Relaxed crystal structures

ReNi2Ir (Pmmn), relaxed in r2SCAN:
{"group": "Pmmn", "origin": 2, "cell": {"a": 4.257, "b": 5.226, "c": 4.472}, "sites": [["Ir", "2a", 0.25, 0.25, 0.1574], ["Ni", "4e", 0.25, 0.0009, 0.6543], ["Re", "2b", 0.25, 0.75, 0.1668]]}

WNi2Os (Pmmn), relaxed in r2SCAN:
{"group": "Pmmn", "origin": 2, "cell": {"a": 4.22, "b": 5.244, "c": 4.565}, "sites": [["Os", "2a", 0.25, 0.25, 0.1734], ["Ni", "4e", 0.25, 0.0008, 0.6512], ["W", "2b", 0.25, 0.75, 0.1595]]}

ReNi2Os (Pmmn), relaxed in r2SCAN:
{"group": "Pmmn", "origin": 2, "cell": {"a": 4.209, "b": 5.233, "c": 4.497}, "sites": [["Os", "2a", 0.25, 0.25, 0.1632], ["Ni", "4e", 0.25, 0.0012, 0.6521], ["Re", "2b", 0.25, 0.75, 0.1631]]}

WReNi2 (Pmmn), relaxed in r2SCAN:
{"group": "Pmmn", "origin": 2, "cell": {"a": 4.23, "b": 5.247, "c": 4.601}, "sites": [["Re", "2a", 0.25, 0.25, 0.1738], ["Ni", "4e", 0.25, 0.0003, 0.6523], ["W", "2b", 0.25, 0.75, 0.165]]}

TaNi2Os (Pmmn), relaxed in r2SCAN:
{"group": "Pmmn", "origin": 2, "cell": {"a": 4.244, "b": 5.316, "c": 4.625}, "sites": [["Os", "2a", 0.25, 0.25, 0.185], ["Ni", "4e", 0.25, -0.0012, 0.6555], ["Ta", "2b", 0.25, 0.75, 0.1606]]}

ReCoNi2 (Pmmn), relaxed in r2SCAN:
{"group": "Pmmn", "origin": 2, "cell": {"a": 4.142, "b": 4.975, "c": 4.416}, "sites": [["Co", "2a", 0.25, 0.25, 0.1523], ["Ni", "4e", 0.25, 0.0006, 0.6541], ["Re", "2b", 0.25, 0.75, 0.154]]}

ReCoNi2 (Pmmn), no spin, relaxed in r2SCAN:
{"group": "Pmmn", "origin": 2, "cell": {"a": 4.134, "b": 4.913, "c": 4.429}, "sites": [["Co", "2a", 0.25, 0.25, 0.151], ["Ni", "4e", 0.25, 0.0005, 0.6522], ["Re", "2b", 0.25, 0.75, 0.1505]]}

WNi2Ir (Pmn21), relaxed in r2SCAN:
{"group": "Pmn2_1", "cell": {"a": 4.235, "b": 4.597, "c": 5.195}, "sites": [["Ni", "2a", 0, 0.1658, 0.25], ["W", "2a", 0, 0.1571, 0.7535], ["Ir", "2a", 0, 0.6643, 0.0046], ["Ni", "2a", 0, 0.6707, 0.508]]}
